Relaxed structures: Fm-3m Ag(111) on Pnma Sn2S3(101)

18 cells of Ag(111) on 2 of Sn2S3(101), with [3-2-1] along [010]; the film is strained by −0.1% and −3.3% in the plane and +1.6% along its normal. The learned potential PET-MAD placed the film on the substrate, for up to three pairs of terminations. DFT then relaxed up to 6 Å on each side of the interface, with the rest of the substrate held and the rest of the film rigid, and the same atoms of each slab alone.

The interface (Ag90S72Sn48), relaxed in r2SCAN+rVV10:
210
Lattice="-7.5103 0 0 -3.7552 -16.7054 0 0 0 50.4" pbc="T T F"
Sn -6.562 -4.231 7.218
Sn -2.807 -4.231 7.218
S -8.442 -5.737 8.17
S -4.687 -5.737 8.17
S -6.572 -11.505 9.405
S -2.817 -11.505 9.405
S -6.566 -2.951 9.471
S -2.811 -2.951 9.471
Sn -6.572 -8.857 9.667
Sn -2.816 -8.857 9.667
Sn -8.444 -4.464 10.419
Sn -4.689 -4.464 10.419
S -8.45 -14.271 11.023
S -4.695 -14.271 11.023
Sn -8.449 -11.736 11.138
Sn -4.693 -11.736 11.138
S -6.569 -6.02 11.309
S -2.814 -6.02 11.309
S -8.45 -9.177 11.431
S -4.694 -9.177 11.431
S -6.573 -0.275 12.575
S -2.818 -0.275 12.575
S -4.693 -3.329 12.677
S -0.937 -3.329 12.677
Sn -10.326 -14.48 12.81
Sn -6.571 -14.48 12.81
S -6.572 -11.887 12.942
S -2.817 -11.887 12.942
Sn -6.57 -4.878 13.631
Sn -2.815 -4.878 13.631
Sn -4.694 -0.666 14.354
Sn -0.939 -0.666 14.354
S -8.449 -6.373 14.512
S -4.694 -6.373 14.512
S -8.449 -14.633 14.571
S -4.694 -14.633 14.571
Sn -6.572 -9.2 14.64
Sn -2.816 -9.2 14.64
S -8.449 -10.66 15.784
S -4.694 -10.66 15.784
S -6.572 -3.552 15.754
S -2.816 -3.552 15.754
Sn -8.449 -5.011 16.898
Sn -4.694 -5.011 16.898
S -10.327 -16.284 16.967
S -6.572 -16.284 16.967
S -6.571 -7.839 17.026
S -2.816 -7.839 17.026
Sn -10.327 -13.546 17.184
Sn -6.572 -13.546 17.184
Sn -8.449 -9.339 17.92
Sn -4.694 -9.339 17.92
S -4.694 -2.326 18.594
S -0.939 -2.326 18.594
Sn -8.449 -16.456 18.705
Sn -4.694 -16.456 18.705
S -6.572 -10.869 18.894
S -2.816 -10.869 18.894
S -8.449 -13.961 18.992
S -4.694 -13.961 18.992
S -6.572 -5.051 20.106
S -2.816 -5.051 20.106
S -8.449 -8.143 20.204
S -4.694 -8.143 20.204
Sn -6.572 -2.556 20.393
Sn -2.816 -2.556 20.393
S -10.327 -16.686 20.503
S -6.572 -16.686 20.503
Sn -6.571 -9.673 21.177
Sn -2.816 -9.673 21.177
Sn -8.449 -5.466 21.913
Sn -4.694 -5.466 21.913
S -8.449 -11.172 22.071
S -4.694 -11.172 22.071
S -4.694 -2.727 22.13
S -0.939 -2.727 22.13
Sn -10.327 -14 22.199
Sn -6.572 -14 22.199
S -8.449 -15.459 23.343
S -4.694 -15.459 23.343
S -6.572 -8.352 23.313
S -2.816 -8.352 23.313
Sn -8.449 -9.811 24.457
Sn -4.694 -9.811 24.457
S -6.572 -4.379 24.526
S -2.816 -4.379 24.526
S -10.327 -12.639 24.585
S -6.572 -12.639 24.585
Sn -6.572 -1.64 24.744
Sn -2.816 -1.64 24.744
Sn -8.45 -14.13 25.436
Sn -4.693 -14.127 25.436
Sn -8.453 -4.508 26.336
Sn -4.696 -4.506 26.335
S -10.329 -15.648 26.42
S -6.568 -15.649 26.414
S -4.695 -1.998 26.52
S -0.94 -2 26.521
S -8.457 -7.12 26.647
S -4.698 -7.12 26.642
S -8.451 -12.768 27.573
S -4.693 -12.763 27.58
S -6.574 -4.473 28.148
S -2.824 -4.474 28.15
Sn -10.326 -14.256 28.531
Sn -6.569 -14.255 28.519
Sn -6.577 -6.963 28.478
Sn -2.828 -6.965 28.485
S -6.578 -9.501 28.878
S -2.825 -9.508 28.906
S -8.444 -15.793 29.513
S -4.698 -15.757 29.547
S -8.461 -6.764 30.298
S -4.709 -6.785 30.306
S -10.285 -12.807 30.618
S -6.583 -12.779 30.6
Sn -8.446 -9.315 30.694
Sn -4.717 -9.337 30.707
Sn -8.398 -14.378 31.582
Sn -4.698 -14.275 31.593
Ag -5.322 -10.102 33.507
Ag -8.661 -6.422 33.514
Ag -8.846 -16.656 33.625
Ag -2.604 -11.051 33.624
Ag -8.035 -9.211 33.551
Ag -3.23 -8.267 33.607
Ag -5.959 -7.338 33.589
Ag -3.863 -5.502 33.599
Ag -6.569 -4.579 33.631
Ag -1.766 -3.66 33.633
Ag -4.477 -2.732 33.633
Ag -7.177 -1.826 33.63
Ag -2.386 -0.906 33.641
Ag -7.398 -11.986 33.697
Ag -4.006 -15.794 33.764
Ag -6.7 -14.842 33.77
Ag -9.537 -13.817 33.935
Ag -4.705 -12.827 33.915
Ag -8.511 -10.763 36.036
Ag -3.709 -9.848 36.009
Ag -6.415 -8.928 35.979
Ag -9.12 -8.012 35.997
Ag -4.328 -7.084 36.027
Ag -7.045 -6.163 36.016
Ag -2.232 -5.248 36.016
Ag -4.947 -4.317 36.034
Ag -7.658 -3.393 36.047
Ag -5.565 -1.537 36.037
Ag -7.229 -16.396 36.068
Ag -9.941 -15.471 36.121
Ag -5.142 -14.528 36.134
Ag -7.82 -13.583 36.115
Ag -5.816 -11.659 36.099
Ag -2.861 -2.475 36.05
Ag -0.774 -0.629 36.069
Ag -3.064 -12.617 36.156
Ag -5.63 -16.09 38.431
Ag -8.342 -15.162 38.431
Ag -3.544 -14.234 38.431
Ag -6.256 -13.306 38.431
Ag -8.968 -12.378 38.431
Ag -4.17 -11.45 38.431
Ag -6.882 -10.522 38.431
Ag -9.594 -9.594 38.431
Ag -4.796 -8.666 38.431
Ag -7.508 -7.738 38.431
Ag -2.71 -6.809 38.431
Ag -5.422 -5.881 38.431
Ag -8.134 -4.953 38.431
Ag -3.335 -4.025 38.431
Ag -6.047 -3.097 38.431
Ag -1.249 -2.169 38.431
Ag -3.961 -1.241 38.431
Ag -6.673 -0.313 38.431
Ag -4.013 -15.805 40.809
Ag -6.725 -14.877 40.809
Ag -9.437 -13.949 40.809
Ag -4.639 -13.021 40.809
Ag -7.351 -12.093 40.809
Ag -2.553 -11.165 40.809
Ag -5.265 -10.236 40.809
Ag -7.977 -9.308 40.809
Ag -3.179 -8.38 40.809
Ag -5.891 -7.452 40.809
Ag -8.603 -6.524 40.809
Ag -3.804 -5.596 40.809
Ag -6.516 -4.668 40.809
Ag -1.718 -3.74 40.809
Ag -4.43 -2.812 40.809
Ag -7.142 -1.884 40.809
Ag -2.344 -0.956 40.809
Ag -5.056 -0.028 40.809
Ag -7.199 -16.444 43.214
Ag -9.911 -15.516 43.214
Ag -5.113 -14.588 43.214
Ag -7.825 -13.66 43.214
Ag -3.026 -12.732 43.214
Ag -5.738 -11.803 43.214
Ag -8.45 -10.875 43.214
Ag -3.652 -9.947 43.214
Ag -6.364 -9.019 43.214
Ag -9.076 -8.091 43.214
Ag -4.278 -7.163 43.214
Ag -6.99 -6.235 43.214
Ag -2.192 -5.307 43.214
Ag -4.904 -4.379 43.214
Ag -7.616 -3.451 43.214
Ag -2.818 -2.523 43.214
Ag -5.53 -1.595 43.214
Ag -0.732 -0.667 43.214

The strained slab of Fm-3m Ag(111) alone (Ag90), relaxed in r2SCAN+rVV10:
90
Lattice="-7.5103 0 0 -3.7552 -16.7054 0 0 0 23.04" pbc="T T F"
Ag -8.864 -16.659 6.737
Ag -4.066 -15.73 6.737
Ag -6.779 -14.802 6.737
Ag -9.489 -13.874 6.737
Ag -4.691 -12.945 6.739
Ag -7.404 -12.017 6.737
Ag -2.606 -11.089 6.737
Ag -5.318 -10.162 6.737
Ag -8.029 -9.233 6.738
Ag -3.231 -8.306 6.738
Ag -5.942 -7.377 6.739
Ag -8.655 -6.45 6.74
Ag -3.857 -5.521 6.739
Ag -6.569 -4.593 6.739
Ag -1.77 -3.664 6.738
Ag -4.482 -2.736 6.738
Ag -7.195 -1.808 6.738
Ag -2.396 -0.88 6.736
Ag -7.246 -16.379 9.138
Ag -9.959 -15.451 9.139
Ag -5.16 -14.523 9.139
Ag -7.872 -13.595 9.139
Ag -3.074 -12.667 9.139
Ag -5.787 -11.738 9.139
Ag -8.499 -10.811 9.139
Ag -3.7 -9.883 9.139
Ag -6.413 -8.955 9.14
Ag -9.124 -8.027 9.14
Ag -4.326 -7.098 9.141
Ag -7.038 -6.17 9.14
Ag -2.24 -5.241 9.139
Ag -4.952 -4.313 9.139
Ag -7.664 -3.385 9.14
Ag -2.866 -2.457 9.14
Ag -5.578 -1.529 9.139
Ag -0.779 -0.601 9.139
Ag -5.626 -16.101 11.52
Ag -8.338 -15.173 11.52
Ag -3.54 -14.245 11.52
Ag -6.252 -13.317 11.52
Ag -8.964 -12.389 11.52
Ag -4.165 -11.461 11.52
Ag -6.878 -10.533 11.52
Ag -9.59 -9.605 11.52
Ag -4.791 -8.677 11.52
Ag -7.503 -7.749 11.52
Ag -2.705 -6.821 11.52
Ag -5.417 -5.893 11.52
Ag -8.129 -4.964 11.52
Ag -3.331 -4.036 11.52
Ag -6.043 -3.108 11.52
Ag -1.245 -2.18 11.52
Ag -3.957 -1.252 11.52
Ag -6.669 -0.324 11.52
Ag -4.009 -15.816 13.899
Ag -6.721 -14.888 13.899
Ag -9.433 -13.96 13.899
Ag -4.635 -13.032 13.899
Ag -7.347 -12.104 13.899
Ag -2.548 -11.176 13.899
Ag -5.26 -10.248 13.899
Ag -7.972 -9.319 13.899
Ag -3.174 -8.391 13.899
Ag -5.886 -7.463 13.899
Ag -8.598 -6.535 13.899
Ag -3.8 -5.607 13.899
Ag -6.512 -4.679 13.899
Ag -1.714 -3.751 13.899
Ag -4.426 -2.823 13.899
Ag -7.138 -1.895 13.899
Ag -2.34 -0.967 13.899
Ag -5.052 -0.039 13.899
Ag -7.194 -16.455 16.304
Ag -9.906 -15.527 16.304
Ag -5.108 -14.599 16.304
Ag -7.82 -13.671 16.304
Ag -3.022 -12.743 16.304
Ag -5.734 -11.815 16.304
Ag -8.446 -10.886 16.304
Ag -3.648 -9.958 16.304
Ag -6.36 -9.03 16.304
Ag -9.072 -8.102 16.304
Ag -4.274 -7.174 16.304
Ag -6.986 -6.246 16.304
Ag -2.188 -5.318 16.304
Ag -4.9 -4.39 16.304
Ag -7.612 -3.462 16.304
Ag -2.813 -2.534 16.304
Ag -5.525 -1.606 16.304
Ag -0.727 -0.678 16.304
